Relaxed surfaces of MnRb3Rh2Sn4O14 (P-1)

Miller indices refer to the conventional cell with roughly a = 8.3 Å, b = 8.3 Å, c = 6.9 Å, alpha = 94.9°, beta = 75.1°, gamma = 120.0°. A slab's termination, or an adsorbate's site, needn't be the most stable one. Unless it was free, the lattice is the bulk crystal's, which may come from another functional.

A (001) slab (4 Mn, 56 O, 12 Rb, 8 Rh and 16 Sn atoms, net moment 16 μB), relaxed in r2SCAN:
96
Lattice="8.2451 0 0 -0.2445 14.3485 0 0 0 29.3421" pbc="T T F"
Rb 8.096 4.813 8.28
Rb 3.201 9.938 8.344
Rb 7.626 14.235 8.265
O 3.241 5.179 10.11
O 7.311 12.345 10.137
O 3.844 2.189 10.234
O 1.5 0.154 10.254
O 6.722 1.084 10.311
O 0.79 3.235 10.288
O 6.225 4.254 10.275
O 5.519 7.377 10.268
O 2.471 8.289 10.343
O 7.865 9.369 10.309
O 4.817 10.415 10.336
O 1.961 11.396 10.348
O 0.277 6.346 10.384
O 4.304 13.493 10.378
Sn 2.6 3.585 11.228
Sn 4.919 5.634 11.186
Sn 3.291 0.495 11.325
Rh 0.269 1.503 11.275
Sn 5.614 2.526 11.306
Mn 2.001 6.627 11.262
Rh 4.277 8.682 11.305
Sn 6.612 10.765 11.265
Sn 0.702 12.791 11.299
Mn 5.973 13.817 11.328
Rh 7.933 4.605 11.366
Sn 7.275 7.669 11.399
Sn 1.364 9.679 11.432
Rh 3.702 11.782 11.371
O 2.014 1.864 12.276
O 7.386 2.869 12.325
O 4.387 3.933 12.306
O 1.505 5.018 12.266
O 3.667 6.937 12.251
O 6.012 9.052 12.322
O 5.513 12.199 12.287
O 7.677 14.126 12.269
O 6.672 5.931 12.367
O 3.155 10.052 12.384
O 0.127 11.108 12.395
O 2.465 13.132 12.388
O 4.953 0.954 12.45
O 0.694 8.097 12.523
Rb 0.481 1.404 14.619
Rb 4.501 8.584 14.586
Rb 5.914 4.197 14.723
Rb 1.314 6.391 14.683
Rb 4.837 13.558 14.659
Rb 1.65 11.364 14.756
O 5.456 11.851 16.819
O 1.443 4.647 16.892
O 6.024 8.84 16.947
O 2.009 1.668 17.036
O 7.255 2.731 17.017
O 3.686 6.817 16.954
O 2.995 9.897 16.958
O 0.139 10.897 17.02
O 7.724 14.018 16.975
O 4.89 0.583 17.076
O 4.381 3.737 17.067
O 6.719 5.822 17.073
O 0.637 7.75 17.055
O 2.483 13.012 17.091
Sn 4.786 10.27 17.91
Sn 7.121 12.28 17.943
Rh 6.707 0.995 17.976
Sn 0.781 3.075 18.036
Sn 3.104 5.105 18.017
Mn 0.178 6.132 18.014
Sn 5.449 7.158 18.043
Rh 2.449 8.167 17.971
Rh 1.874 11.267 18.037
Sn 3.795 2.016 18.114
Rh 6.126 4.097 18.067
Sn 7.784 9.184 18.077
Mn 4.15 13.322 18.08
Sn 1.232 14.315 18.156
O 7.919 4.517 19.031
O 1.846 6.456 18.964
O 4.19 8.553 18.994
O 1.333 9.534 19.006
O 6.531 10.58 19.033
O 3.68 11.66 18.999
O 5.874 13.603 18.958
O 0.17 1.346 19.067
O 5.605 2.365 19.054
O 2.551 3.411 19.108
O 4.896 5.446 19.088
O 0.632 12.572 19.074
O 3.154 0.422 19.232
O 7.085 7.604 19.205
Rb 2.95 10.011 20.998
Rb 6.544 0.788 21.062
Rb 6.77 5.714 21.077

A (122) slab (5 Mn, 70 O, 15 Rb, 10 Rh and 20 Sn atoms, net moment 20 μB), relaxed in r2SCAN with the first 26 atoms held:
120
Lattice="11.3034 0 0 4.2811 15.4446 0 0 0 25.931" pbc="T T F"
Rb 3.553 0.712 11.149
Rb 6.813 2.479 12.505
O 1.887 4.843 12.637
O 4.088 7.015 12.748
O 6.367 9.248 12.749
O 8.767 0.284 12.76
O 10.936 2.605 12.804
O 8.537 11.359 12.756
O 10.587 13.673 12.761
Sn 10.837 0.484 12.92
Sn 3.927 4.928 12.946
Rh 1.71 2.803 12.969
Rb 10.716 6.063 12.966
Sn 6.2 7.198 12.985
Rh 8.418 9.323 12.962
Sn 10.594 11.642 13.011
Mn 12.856 13.785 12.966
O 10.495 9.521 13.127
O 1.591 0.767 13.175
O 3.761 2.878 13.182
O 6.039 5.111 13.183
O 12.664 11.842 13.171
O 15.125 13.897 13.17
O 8.24 7.283 13.294
Rb 3.315 9.647 13.426
Rb 6.575 11.414 14.782
O 8.887 4.641 8.072
O 6.411 13.361 8.123
Rb 15.124 14.479 8.13
O 6.605 2.406 8.174
O 11.209 6.821 8.195
O 13.384 8.938 8.202
O 4.396 0.27 8.296
Rb 4.03 3.311 8.339
O 4.352 11.356 8.253
Rh 6.399 0.438 8.514
Sn 8.537 2.702 8.546
Rh 13.208 6.972 8.486
Mn 6.237 11.473 8.468
Sn 8.345 13.731 8.5
O 8.466 0.586 8.643
O 10.702 2.768 8.609
Sn 10.845 4.903 8.566
O 3.966 7.189 8.597
Rb 7.886 7.287 8.628
Sn 4.001 9.378 8.553
O 6.098 9.495 8.647
O 8.228 11.608 8.628
O 10.479 13.839 8.634
O 1.648 4.89 8.751
Rb 11.216 9.051 10.017
O 6.596 0.321 10.47
O 2.002 6.813 10.451
O 8.768 2.474 10.581
O 10.813 4.734 10.576
Sn 4.107 7.004 10.628
O 4.14 9.152 10.609
O 6.329 11.36 10.623
O 8.554 13.562 10.563
Rh 8.637 0.425 10.69
Sn 10.853 2.691 10.722
Mn 1.814 4.838 10.683
Rh 6.225 9.335 10.724
Sn 8.347 11.477 10.707
Sn 10.697 13.674 10.685
O 10.695 0.59 10.842
O 1.608 2.9 10.881
O 4.037 4.965 10.877
O 6.138 7.265 10.893
O 8.273 9.405 10.899
O 10.501 11.624 10.882
Rb 3.782 12.175 10.981
O 12.747 13.813 10.994
O 12.965 13.757 14.937
O 10.93 0.501 15.049
O 1.854 2.721 15.032
O 3.989 4.861 15.038
Rb 10.626 15.396 14.95
O 6.091 7.161 15.054
O 8.52 9.226 15.05
O 10.736 11.536 15.089
Sn 1.781 0.649 15.224
Rh 3.903 2.791 15.207
Mn 8.314 7.288 15.248
Sn 10.579 9.435 15.209
Rh 12.795 11.701 15.241
Sn 15.015 13.896 15.246
O 3.798 0.766 15.308
O 5.988 2.974 15.322
Sn 6.021 5.122 15.303
O 10.618 7.392 15.355
O 12.663 9.652 15.35
O 5.855 14.009 15.368
O 8.125 5.313 15.48
O 3.531 11.805 15.461
Rb 10.215 3.075 15.914
O 8.479 7.236 17.18
O 1.9 0.518 17.304
O 4.03 2.631 17.284
Rb 2.242 4.839 17.303
O 6.162 4.937 17.334
O 10.729 9.358 17.322
O 12.965 11.54 17.288
O 3.929 13.732 17.297
Sn 6.126 2.748 17.378
Rh 8.223 5.154 17.445
Sn 10.586 7.223 17.365
Sn 12.894 9.424 17.385
Rh 3.729 11.688 17.417
Sn 6.063 13.84 17.431
Mn 3.891 0.653 17.463
Rb 6.098 8.815 17.592
O 5.731 11.856 17.635
O 5.776 0.77 17.678
O 8.047 3.188 17.729
O 10.222 5.305 17.736
O 3.523 9.72 17.757
Rb 10.588 13.092 17.801
O 7.998 14.209 17.808
O 12.544 7.485 17.859

A (1-21) slab (3 Mn, 42 O, 9 Rb, 6 Rh and 12 Sn atoms, net moment 12 μB), relaxed in r2SCAN with the first 24 atoms held:
72
Lattice="9.2236 0 0 -1.2743 11.757 0 0 0 26.4693" pbc="T T F"
O 6.123 11.042 11.616
Mn 0 0 11.693
O 1.826 0.715 11.77
O 4.613 8.365 12.199
Rh 6.532 9.087 12.202
O -0.803 9.942 12.233
O 3.081 5.663 12.723
Sn 5.049 6.4 12.767
O 6.973 7.165 12.808
O 5.527 4.428 13.109
O 1.598 3.04 13.237
Sn 3.621 3.694 13.237
Rb 0.344 5.831 13.405
Rb 7.425 2.391 13.526
Rb 4.009 10.708 13.647
Sn 2.007 1.089 13.815
O 4.03 1.743 13.815
O 0.1 0.355 13.944
O 6.604 9.375 14.244
Sn -0.696 10.14 14.285
O 1.271 10.877 14.329
O 5.156 6.598 14.819
Rh 7.045 7.453 14.85
O -0.26 8.175 14.853
O 0.697 6.205 8
Mn 2.456 6.643 8.132
O 4.119 7.446 8.144
O 8.269 3.525 8.383
Rb 6.732 5.777 8.408
Rh 0.884 4.25 8.618
O 2.873 4.877 8.626
O 6.608 0.925 9.044
Sn 8.479 1.689 9.135
O 1.26 2.323 9.188
O 7.692 11.406 9.26
Rb 3.816 1.067 9.422
O 3.926 10.074 9.649
Sn 5.774 10.806 9.643
Rb 0.009 8.773 9.775
Sn 4.308 8.113 10.056
O 6.325 8.79 10.13
O 2.41 7.266 10.21
O 1.006 4.539 10.569
Sn 2.968 5.309 10.626
O 4.886 6.102 10.693
O 8.738 1.789 11.188
Rh 1.409 2.643 11.191
O 3.349 3.339 11.216
O 3.836 4.102 15.284
Mn 5.656 4.781 15.258
O 7.46 5.482 15.389
Rh 4.216 2.171 15.849
O 2.315 1.388 15.859
O 6.119 3.016 15.883
O 4.67 0.251 16.54
O -0.528 10.394 16.455
Sn 1.441 11.148 16.497
Sn 0.061 8.403 16.828
O 1.89 9.166 16.851
O 7.289 7.77 16.957
Rb 3.412 6.623 17.08
Rb 6.012 10.782 17.115
Sn 7.809 5.767 17.383
O 0.409 6.6 17.639
O 4.347 2.583 17.854
Sn 6.412 3.182 17.911
O 8.307 3.888 17.925
O 5.945 5.18 17.948
Rb 1.442 2.523 18.239
Rh 4.58 0.761 18.44
O 1.548 11.699 18.437
O 6.488 1.385 18.729

A (100) slab (2 Mn, 28 O, 6 Rb, 4 Rh and 8 Sn atoms, net moment 8 μB), relaxed in r2SCAN with the first 20 atoms held:
48
Lattice="7.0179 0 0 0.6432 8.3111 0 0 0 28.6126" pbc="T T F"
Rb 6.984 3.781 11.822
O 2.523 7.031 11.792
Rh 3.111 0.41 11.89
O 4.338 2.069 11.856
O 2.629 3.994 12.726
Sn 3.76 5.749 12.856
O 4.99 7.43 12.958
O 2.742 0.992 13.846
Sn 3.895 2.703 13.777
O 5.109 4.457 13.827
O 5.305 1.583 14.772
O 3.216 6.242 14.766
Rb 1.073 8.068 14.769
Mn 4.582 8.068 14.769
O 3.412 3.368 15.711
O 5.779 6.833 15.692
Sn 4.626 5.121 15.761
O 3.531 0.394 16.58
Sn 4.761 2.076 16.682
O 5.892 3.831 16.813
O 1.362 2.517 7.922
O 3.611 5.396 8.083
Mn 2.557 3.916 8.233
Rb 6.051 4.15 8.305
O 1.812 7.755 8.878
Sn 2.266 1.098 9.015
O 3.753 2.617 9.006
Sn 3.045 6.384 9.78
O 1.796 4.69 9.889
O 4.26 8.092 9.971
O 1.878 1.748 10.916
Rh 3.14 3.382 10.859
O 4.332 5.088 10.93
Rb 6.903 8.265 10.922
Rh 5.395 7.432 17.614
O 6.039 0.76 17.689
O 4.174 5.786 17.668
Rb 1.622 3.973 17.931
O 4.212 2.743 18.623
Rb 2.202 7.753 18.636
Rh 5.394 4.439 18.721
O 6.633 6.09 18.652
O 4.805 8.197 19.472
Sn 5.578 1.472 19.606
O 6.627 3.133 19.667
Sn 5.925 6.79 20.446
O 4.867 5.156 20.555
O 6.467 0.055 20.809

A (001) slab (4 Mn, 56 O, 12 Rb, 8 Rh and 16 Sn atoms, net moment 16 μB), relaxed in r2SCAN:
96
Lattice="8.2451 0 0 -0.2445 14.3485 0 0 0 29.4948" pbc="T T F"
Rb 7.631 14.193 8.334
Rb 8.113 4.76 8.374
Rb 4.121 8.845 8.361
O 3.253 5.182 10.195
O 7.3 12.339 10.211
O 1.498 0.159 10.33
O 3.846 2.193 10.317
O 6.727 1.084 10.385
O 0.794 3.238 10.377
O 6.225 4.257 10.365
O 5.509 7.374 10.351
O 2.5 8.263 10.417
O 7.835 9.353 10.361
O 4.806 10.388 10.419
O 1.968 11.409 10.41
O 0.275 6.34 10.463
O 4.309 13.494 10.46
Sn 2.604 3.581 11.316
Sn 4.92 5.626 11.295
Sn 6.605 10.764 11.344
Sn 3.291 0.49 11.4
Rh 0.271 1.499 11.354
Sn 5.618 2.516 11.389
Mn 1.997 6.625 11.364
Rh 4.275 8.677 11.424
Sn 1.375 9.688 11.423
Rh 3.696 11.777 11.439
Sn 0.704 12.782 11.361
Mn 5.973 13.81 11.404
Rh 7.934 4.604 11.452
Sn 7.285 7.672 11.488
O 7.682 14.12 12.338
O 2.016 1.859 12.356
O 7.386 2.867 12.409
O 4.388 3.926 12.397
O 1.506 5.017 12.353
O 6.674 5.937 12.45
O 3.671 6.923 12.363
O 6.022 9.048 12.419
O 0.128 11.091 12.444
O 5.512 12.193 12.366
O 4.952 0.95 12.531
O 3.14 10.05 12.454
O 2.466 13.127 12.461
O 0.722 8.113 12.565
Rb 0.457 1.388 14.687
Rb 4.521 8.643 14.702
Rb 4.747 13.524 14.724
Rb 5.938 4.212 14.808
Rb 1.403 6.424 14.771
Rb 1.63 11.306 14.793
O 5.429 11.836 16.929
O 1.444 4.65 16.963
O 3.684 6.822 17.034
O 3.011 9.899 17.041
O 7.722 14.012 17.045
O 4.889 0.584 17.142
O 2.007 1.675 17.097
O 7.254 2.733 17.086
O 4.379 3.741 17.138
O 0.639 7.756 17.129
O 6.023 8.858 17.051
O 0.129 10.901 17.076
O 2.48 13.025 17.132
O 6.714 5.829 17.157
Rh 6.706 0.996 18.043
Sn 7.11 12.277 18.007
Sn 0.777 3.084 18.106
Rh 6.124 4.101 18.14
Sn 3.104 5.111 18.095
Mn 0.178 6.139 18.091
Sn 5.447 7.167 18.134
Rh 2.454 8.172 18.056
Sn 4.776 10.261 18.072
Rh 1.876 11.272 18.071
Mn 4.153 13.324 18.131
Sn 3.792 2.02 18.179
Sn 7.791 9.185 18.15
Sn 1.231 14.323 18.199
O 1.842 6.455 19.035
O 5.876 13.608 19.032
O 0.171 1.344 19.13
O 5.601 2.362 19.118
O 7.914 4.516 19.11
O 4.182 8.54 19.085
O 1.345 9.561 19.076
O 6.56 10.596 19.134
O 3.651 11.686 19.078
O 0.642 12.574 19.144
O 2.549 3.407 19.178
O 4.897 5.441 19.165
O 3.142 0.418 19.299
O 7.096 7.61 19.283
Rb 6.527 0.841 21.121
Rb 2.029 11.104 21.134
Rb 6.765 5.756 21.161

A (2-30) slab (4 Mn, 56 O, 12 Rb, 8 Rh and 16 Sn atoms, net moment 16 μB), relaxed in r2SCAN with the first 34 atoms held:
96
Lattice="7.0179 0 0 1.431 20.9425 0 0 0 26.1673" pbc="T T F"
Rb 7.695 11.412 11.143
Sn 6.974 1.605 11.689
Rh 6.198 4.627 11.715
Rb 1.861 7.579 11.731
Mn 5.37 7.579 11.731
Rh 4.542 10.531 11.748
Sn 2.253 19.575 11.703
Sn 3.766 13.553 11.773
Sn 2.9 16.525 11.759
Rb 3.045 3.746 12.319
O 5.708 2.91 12.722
O 4.962 5.948 12.744
O 4.173 8.746 12.738
O 2.356 14.766 12.653
O 3.323 11.815 12.807
O 1.663 17.84 12.782
O 7.922 20.802 12.755
O 1.17 1.935 13.412
O 0.412 4.896 13.386
O 5.769 10.922 13.36
O 4.919 13.99 13.429
O 4.13 16.789 13.423
O 3.384 19.827 13.445
O 6.736 7.97 13.515
Rb 6.048 18.991 13.848
Sn 6.192 6.211 14.409
Sn 5.326 9.184 14.394
Rh 4.55 12.206 14.42
Mn 3.722 15.158 14.436
Rb 7.231 15.158 14.436
Sn 0.687 0.189 14.478
Sn 6.839 3.162 14.464
Rh 2.894 18.11 14.453
Rb 1.397 11.325 15.024
O 4.873 10.61 7.906
O 4.237 13.659 7.938
Rb 2.191 3.892 7.974
O 6.614 4.631 8
O 5.89 7.706 7.971
O 0.518 1.684 8.146
O 3.701 16.823 8.085
O 2.744 19.831 8.121
Mn 0.215 0.09 9.013
Sn 5.6 6.026 9.017
Sn 4.739 8.954 9.019
Sn 4.004 11.992 9.019
Sn 3.283 15.077 8.957
Rh 2.482 18.113 9.025
Rh 6.311 2.981 9.059
Rb 5.083 20.708 9.292
Rb 6.234 17.079 9.514
O 4.013 7.195 9.813
O 1.881 16.307 9.942
O 5.896 1.175 10.024
O 2.608 13.256 9.998
O 8.121 19.353 10.007
O 5 4.287 10.07
O 3.348 10.247 10.076
O 0.39 3.381 10.66
O 4.337 15.296 10.748
O 3.549 18.258 10.718
O 6.595 6.428 10.77
O 5.816 9.216 10.763
O 5.072 12.266 10.757
O 1.432 0.404 10.868
O 6.229 1.39 15.299
O 5.543 4.478 15.449
O 4.755 7.44 15.419
O 4.02 10.471 15.41
O 3.276 13.521 15.404
O 2.497 16.308 15.398
O 1.684 19.356 15.507
O 1.765 0.619 16.144
O 5.744 12.49 16.091
O 4.092 18.45 16.098
O 0.971 3.383 16.16
O 7.211 6.43 16.226
O 6.484 9.481 16.169
O 5.08 15.541 16.354
Rb 2.858 5.658 16.653
Rb 4.009 2.029 16.875
Rh 6.61 4.624 17.143
Sn 5.088 10.744 17.149
Sn 4.353 13.783 17.149
Rh 2.781 19.755 17.108
Mn 0.429 1.704 17.154
Sn 5.81 7.66 17.21
Sn 3.492 16.711 17.15
O 0.125 0.11 18.021
O 6.348 2.905 18.047
O 5.391 5.914 18.083
O 4.855 9.078 18.229
O 3.202 15.031 18.196
O 2.478 18.105 18.167
Rb 6.901 18.845 18.194
O 4.219 12.126 18.261

A (2-10) slab (3 Mn, 42 O, 9 Rb, 6 Rh and 12 Sn atoms, net moment 12 μB), relaxed in r2SCAN with the first 26 atoms held:
72
Lattice="7.0179 0 0 -1.0047 14.3153 0 0 0 27.7209" pbc="T T F"
O 0.244 3.888 11.907
O 1.813 11.89 11.856
Rh 1.463 2.247 12.184
O 0.235 7.006 12.343
O 2.699 0.604 12.508
Rh 1.471 5.363 12.668
O 2.69 3.722 12.944
O 0.116 10.035 12.995
Sn 1.466 8.437 13.234
O -0.08 13.012 13.532
O 2.703 6.803 13.558
Rb 5.336 5.243 13.729
Sn 1.33 11.553 13.874
O 1.094 1.827 14.181
O 2.597 9.918 14.184
Mn 2.291 0.302 14.404
Rb 5.8 0.302 14.404
O 0.981 5.001 14.625
O 2.483 13.092 14.628
Sn 2.247 3.365 14.935
Rb 5.26 9.675 15.08
O 3.657 1.906 15.276
O 0.875 8.116 15.251
Sn 2.112 6.482 15.575
O 3.461 4.883 15.814
O 0.888 11.197 15.865
O 6.215 10.936 7.784
Rh 0.186 9.382 8.247
O 5.833 14.012 8.338
O 1.176 7.768 8.711
Rh 0.007 12.451 8.739
O 6.583 2.874 8.963
O 1.294 10.87 9.117
Rb 3.714 12.321 9.302
Sn 0.652 1.198 9.355
Rb 4.003 7.465 9.694
O 1.081 13.963 9.674
O 6.465 5.992 9.804
Sn 0.555 4.323 9.96
O 1.917 2.659 10.189
O -0.577 8.837 10.251
Mn 0.622 7.312 10.403
O -0.627 12.042 10.577
O 1.867 5.803 10.665
Rb 4.547 2.346 11.045
Sn 0.61 10.365 10.985
O 1.89 8.748 11.239
O 0.175 0.818 11.354
Sn 0.487 13.513 11.623
Rh 2.101 9.525 16.114
O 3.368 7.926 16.305
O 0.89 14.302 16.262
Rh 2.117 12.637 16.614
O 3.365 10.993 16.837
O 1.788 3.105 17.012
Sn 3.111 1.424 17.262
O 3.389 14.097 17.541
O 1.712 6.105 17.598
Rb 5.985 12.54 17.725
Sn 3.174 4.548 17.8
O 1.67 9.061 18.104
O 4.231 2.915 18.168
Rb 6.32 7.541 18.348
Mn 2.916 7.555 18.362
O 1.568 12.096 18.555
Rb 6.79 2.126 18.748
O 4.011 6.041 18.785
Sn 2.99 10.531 18.797
O 2.268 0.768 19.012
O 3.998 8.839 19.18
Sn 2.635 13.603 19.481
O 3.95 11.977 19.786

A (3-11) slab (4 Mn, 56 O, 12 Rb, 8 Rh and 16 Sn atoms, net moment 16 μB), relaxed in r2SCAN with the first 33 atoms held:
96
Lattice="10.4743 0 0 4.1453 14.1786 0 0 0 26.3276" pbc="T T F"
Rb 3.057 1.269 11.72
Rh 5.293 3.726 11.938
Sn 6.177 11.785 11.941
Rh 7.646 1.627 11.994
Sn 2.931 5.773 11.958
Sn 10.907 7.747 11.99
Mn 8.542 9.766 11.966
Sn 14.153 13.758 11.973
Rb 9.882 4.083 12.211
O 7.076 3.382 12.917
O 10.25 9.496 12.87
O 9.422 1.285 13.024
O 4.702 5.438 12.987
O 2.227 7.434 13.018
O 7.925 11.689 13.023
O 5.525 13.541 12.961
Rb 10.678 12.207 13.304
O 4.509 2.802 13.591
O 2.034 4.798 13.621
O 7.788 8.951 13.585
O 5.356 10.873 13.647
O 13.431 12.725 13.585
O 6.96 0.74 13.738
O 10.134 6.854 13.691
Rb 7.328 6.152 14.397
Mn 8.668 0.47 14.643
Sn 6.303 2.489 14.618
Sn 3.804 4.463 14.65
Rh 9.564 8.609 14.615
Sn 7.202 10.656 14.635
Rh 11.917 6.509 14.671
Sn 4.704 12.629 14.667
Rb 3.679 8.966 14.888
Rb 2.128 2.534 7.813
O 10.664 7.295 8.092
O 7.141 1.115 8.303
O 2.581 5.128 8.283
O 13.875 13.33 8.287
O 4.717 3.22 8.367
O 8.007 9.195 8.354
O 5.771 11.331 8.42
Rb 3.17 10.46 8.882
Sn 12.197 6.672 9.205
Sn 8.874 0.672 9.28
Sn 6.435 2.73 9.315
Mn 4.192 4.795 9.28
Sn 9.711 8.669 9.252
Rh 7.434 10.84 9.322
Rh 5.12 12.978 9.277
Rb 9.724 13.257 9.815
O 3.641 6.588 10.131
O 8.369 2.505 10.22
O 5.964 4.595 10.15
O 11.703 8.548 10.174
O 0.301 0.562 10.267
Rb 6.407 7.357 10.345
O 9.302 10.471 10.304
O 6.924 12.666 10.251
O 9.133 7.727 10.941
O 4.37 12.099 10.883
O 11.536 5.935 10.982
O 6.835 10.036 11.045
O 12.294 14 11.018
O 5.811 1.91 11.068
O 3.456 3.991 11.055
O 10.373 0.215 15.52
O 3.272 6.24 15.524
O 8.091 2.474 15.634
O 5.682 4.284 15.599
O 11.374 8.302 15.551
O 9.064 10.398 15.573
O 6.513 12.345 15.699
O 8.821 7.724 16.333
O 6.432 9.695 16.296
O 3.951 11.737 16.327
O 12.045 13.916 16.267
O 5.508 1.668 16.388
O 3.1 3.617 16.408
O 11.243 5.619 16.387
Rb 10.808 2.831 16.575
Rb 11.686 11.076 17.069
Sn 7.477 1.537 17.333
Mn 2.538 5.444 17.348
Sn 10.731 7.449 17.311
Sn 8.303 9.535 17.322
Rh 5.768 11.436 17.295
Rh 13.924 13.563 17.26
Sn 4.993 3.563 17.409
Rb 7.731 13.923 17.846
O 5.105 13.097 18.147
O 9.179 1.021 18.231
O 7.5 11.115 18.25
O 12.353 6.897 18.313
O 10.008 9.076 18.296
O 4.07 5.008 18.361
O 6.538 2.899 18.482

A (121) slab (4 Mn, 56 O, 12 Rb, 8 Rh and 16 Sn atoms, net moment 16 μB), relaxed in r2SCAN with the first 39 atoms held:
96
Lattice="9.2236 0 0 3.8877 16.4144 0 0 0 25.9021" pbc="T T F"
O 9.043 10.657 11.127
Rb 4.232 12.265 11.078
O 6.019 3.396 11.195
O 6.969 12.95 11.234
O 4.864 15.348 11.241
O 8.209 1.214 11.257
O 4.092 5.956 11.284
O 11.112 8.245 11.285
Rh 0.904 0.887 11.9
Sn 7.925 3.181 11.909
Mn 5.919 5.566 11.889
Sn 3.912 7.951 11.869
Rh 10.933 10.245 11.877
Sn 8.937 12.58 11.872
Sn 6.788 14.967 11.905
O 0.725 2.887 12.493
O 7.745 5.176 12.493
O 3.628 9.918 12.521
O 10.861 12.199 12.537
O 8.756 14.596 12.544
O 5.818 7.736 12.583
O 2.794 0.475 12.651
Rb 11.493 15.282 12.7
Rb 4.12 2.854 13.202
Rb 9.859 6.841 13.703
O 5.447 5.233 13.753
O 6.31 14.386 13.821
O 0.496 0.532 13.91
O 7.516 2.821 13.911
O 3.373 7.526 13.859
O 10.491 9.924 13.867
O 8.501 12.204 13.883
Mn 2.322 0.142 14.515
Sn 9.539 2.527 14.495
Rh 7.336 4.821 14.503
Sn 5.341 7.156 14.498
Sn 3.191 9.543 14.531
Rh 10.419 11.878 14.526
Sn 8.217 14.172 14.535
Rb 11.888 13.532 8.097
O 6.744 2.102 8.442
O 9.722 9.31 8.503
O 7.838 11.462 8.457
O 12.683 16.066 8.538
O 2.63 6.783 8.621
O 4.579 4.426 8.664
O 5.471 13.74 8.651
Rb 4.061 1.413 9.065
Mn 9.561 11.053 9.2
Sn 7.353 13.216 9.23
Sn 8.485 1.49 9.258
Sn 6.41 3.939 9.289
Rh 4.419 6.334 9.346
Sn 2.207 8.638 9.297
Rh 5.254 15.622 9.31
O 9.403 13.031 9.818
O 1.277 1.218 9.863
O 8.436 3.577 9.851
O 4.297 8.321 9.876
O 11.409 10.69 9.86
O 7.205 15.283 9.872
Rb 1.831 4.522 10.016
O 6.368 5.893 10.01
Rb 7.257 8.721 10.054
O 2.255 2.383 15.098
O 9.297 4.519 15.057
O 5.198 9.174 15.127
O 3.117 11.511 15.095
O 10.258 13.903 15.052
O 8.05 16.199 15.11
O 7.257 6.726 15.189
Rb 8.11 9.74 15.7
O 5.803 16.312 16.377
Rb 6.399 1.402 16.493
O 9.105 2.184 16.53
O 6.989 4.477 16.516
O 4.884 6.827 16.497
O 2.76 9.168 16.526
O 10.009 11.534 16.511
Rb 4.98 13.352 16.468
O 7.883 13.866 16.532
Sn 1.931 1.887 17.039
Rh 7.764 15.854 17.042
Sn 9.039 4.318 17.098
Rh 6.846 6.498 17.106
Sn 4.772 8.92 17.147
Mn 11.843 11.127 17.142
Sn 10.01 13.57 17.073
O 3.733 1.37 17.694
O 9.569 15.427 17.723
O 8.645 6.108 17.831
O 6.581 8.329 17.791
O 4.356 10.744 17.814
O 11.734 12.903 17.81
O 1.587 3.706 17.87
Rb 4.228 4.52 17.932

A (1-11) slab (4 Mn, 56 O, 12 Rb, 8 Rh and 16 Sn atoms, net moment 16 μB), relaxed in r2SCAN with the first 38 atoms held:
96
Lattice="9.2236 0 0 -4.5794 15.7581 0 0 0 26.9325" pbc="T T F"
Rh 4.501 2.751 11.523
Rh -2.401 10.63 11.523
O 4.942 0.767 11.88
O 2.582 2.113 11.861
O -1.959 8.646 11.88
O 4.904 9.992 11.861
Rb 0.635 7.189 11.973
Rb 2.958 15.068 11.973
Sn 3.018 0.11 12.273
Sn 5.341 7.989 12.273
O 3.373 7.357 12.655
O -3.529 15.236 12.655
O 5.818 6.084 12.888
O -1.083 13.963 12.888
Sn 3.912 5.375 13.116
Sn -2.99 13.254 13.116
O 1.889 4.796 13.421
O 4.211 12.675 13.421
O 4.321 3.379 13.512
Rb 7.717 4.088 13.466
O -2.58 11.258 13.512
Rb 0.815 11.967 13.466
Sn 2.298 2.8 13.817
Sn 4.62 10.679 13.817
O 0.392 2.091 14.044
O 2.714 9.97 14.044
O 2.837 0.818 14.277
O 5.159 8.697 14.277
Sn 0.869 0.186 14.659
Sn 3.191 8.065 14.659
Rb 5.574 0.986 14.96
Rb -1.327 8.865 14.96
O 3.628 6.062 15.071
O 1.268 7.408 15.052
O -3.274 13.941 15.071
O 3.59 15.287 15.052
Rh 1.709 5.424 15.409
Rh 4.031 13.303 15.409
O -1.748 7.21 8.022
O 0.531 15.144 7.994
Sn 0.722 13.247 8.404
O 5.904 4.467 8.497
Sn -1.5 5.32 8.459
O -1.042 12.317 8.525
O -0.823 3.439 8.593
Rb 3.664 6.119 8.588
O 1.504 11.407 8.581
Rb 1.7 1.632 9.184
Sn 6.565 2.639 9.261
Sn -0.301 10.534 9.275
Rb 4.482 11.275 9.323
O 6.933 0.731 9.616
O 4.586 2.03 9.591
O 0.061 8.616 9.621
O -2.282 9.881 9.601
Rh 5.034 0.067 9.918
Rh -1.827 7.932 9.932
O -1.467 5.916 10.422
O 5.462 7.168 10.369
O 0.772 13.817 10.379
O -1.497 15.106 10.352
Mn -1.072 13.245 10.734
Mn 5.939 5.343 10.844
O 6.409 3.497 11.126
O 4.106 4.769 11.134
O -0.521 11.413 11.124
O -2.859 12.621 11.143
O 2.167 3.433 15.79
O -0.171 4.641 15.809
O 4.426 11.285 15.799
O 2.123 12.557 15.807
Mn 2.593 10.711 16.088
Mn 0.38 2.809 16.198
O 0.776 10.138 16.51
O 0.806 0.948 16.581
O 7.76 2.237 16.554
O 3.069 8.886 16.564
Rh 8.077 0.229 17.015
Rh 1.135 8.122 17.001
O 1.591 6.173 17.331
O -0.753 7.438 17.311
O 3.946 14.024 17.342
O 1.599 15.323 17.317
Rb 4.05 4.779 17.61
Sn -0.391 5.52 17.658
Sn 1.967 13.415 17.671
Rb -2.392 14.423 17.748
Rb 4.868 9.935 18.344
O 0.131 12.615 18.339
O 0.35 3.737 18.408
O 7.028 4.648 18.352
O 2.628 11.587 18.436
Sn 7.81 2.807 18.528
Sn 0.808 10.734 18.474
O 8.001 0.911 18.939
O 1.057 8.844 18.911
